Relaxed point defects in Ca5Ag2Bi (I4/mcm)

Each is one defect in a periodic cell, named by the atoms that it adds and removes. Nearby atoms may have rearranged, and its site needn't be the most stable one. Unless it was free, the lattice is the bulk crystal's, which may come from another functional.

One interstitial H atom (Ag8Bi4Ca20H, net moment 1.2 μB), relaxed in r2SCAN with the lattice free:
33
Lattice="-8.0668 0 0 -8.0668 -8.0668 0 -16.1335 -16.1335 14.902" pbc="T T T"
Ca -8.06 -8.056 0.026
Ag -11.09 -7.052 0.004
Ca -4.027 -4.023 0.026
Ag -5.031 -0.993 0.004
Ca -10.758 -9.391 2.094
Ca -13.429 -6.721 2.094
Ca -9.352 -5.315 2.158
Ca -6.768 -2.731 2.158
H -16.127 -12.089 3.716
Bi -12.094 -12.089 3.716
Bi -8.06 -8.056 3.716
Ca -14.835 -13.382 5.275
Ca -17.419 -10.797 5.275
Ca -13.429 -9.391 5.339
Ca -10.758 -6.721 5.339
Ag -21.164 -15.119 7.429
Ag -17.129 -13.091 7.448
Ca -12.094 -12.089 7.407
Ag -15.125 -11.088 7.448
Ag -11.09 -9.06 7.429
Ca -8.06 -8.056 7.407
Ca -21.517 -17.48 9.548
Ca -18.804 -14.766 9.548
Ca -14.774 -13.443 9.542
Ca -17.481 -10.736 9.542
Bi -20.16 -20.156 11.167
Bi -16.127 -16.123 11.167
Ca -25.547 -21.51 12.793
Ca -22.84 -18.803 12.793
Ca -18.804 -17.48 12.787
Ca -21.517 -14.766 12.787
Ag -23.192 -21.158 14.887
Ag -25.196 -19.154 14.887

One Bi vacancy (Ag12Bi5Ca30, net moment 0.9 μB), relaxed in r2SCAN:
47
Lattice="4.0401 4.0401 7.4704 -8.0803 8.0803 0 12.1204 -28.281 7.4704" pbc="T T T"
Ca 2.733 -6.744 2.12
Ca 1.358 -2.67 2.094
Ca -2.637 -1.341 2.133
Ca -1.368 2.656 2.102
Bi 0.014 -8.061 3.738
Bi -4.051 4.051 3.735
Ca 1.341 2.637 5.337
Ca 5.392 -14.806 5.373
Ca 2.709 -9.442 5.357
Ca 1.358 -5.365 5.352
Ca -1.369 -2.686 5.394
Ca 2.67 -1.358 5.377
Ca -2.656 1.368 5.369
Ca -1.336 5.348 5.35
Ag 7.058 -21.198 7.462
Ag 9.077 -19.195 7.46
Ag 5.034 -17.175 7.469
Ca 8.092 -16.148 7.46
Ag 3.028 -15.176 7.478
Ag 7.075 -13.117 7.48
Ca 4.028 -12.132 7.48
Ag 5.055 -9.074 7.472
Ag 3.056 -7.068 7.463
Ca 4.056 -4.028 7.467
Ag 0.998 -3.018 7.479
Ag 5.051 -1.011 7.47
Ag 3.034 1.006 7.47
Ag -0.974 3.008 7.481
Ag 1.032 5.014 7.46
Ca -0.012 8.064 7.474
Ca 0.002 -0.006 7.653
Ca 6.726 -18.832 9.546
Ca 9.405 -21.559 9.589
Ca 10.766 -17.513 9.568
Ca 5.402 -14.829 9.584
Ca 9.442 -13.464 9.566
Ca 6.703 -10.79 9.612
Ca 5.379 -6.709 9.613
Ca 2.723 -1.343 9.618
Bi 12.101 -20.215 11.203
Bi 8.104 -16.147 11.206
Bi 8.066 -8.104 11.205
Ca 9.424 -18.883 12.793
Ca 10.79 -14.783 12.799
Ca 6.709 -13.46 12.798
Ca 5.384 -9.442 12.845
Ca 8.086 -16.163 14.758
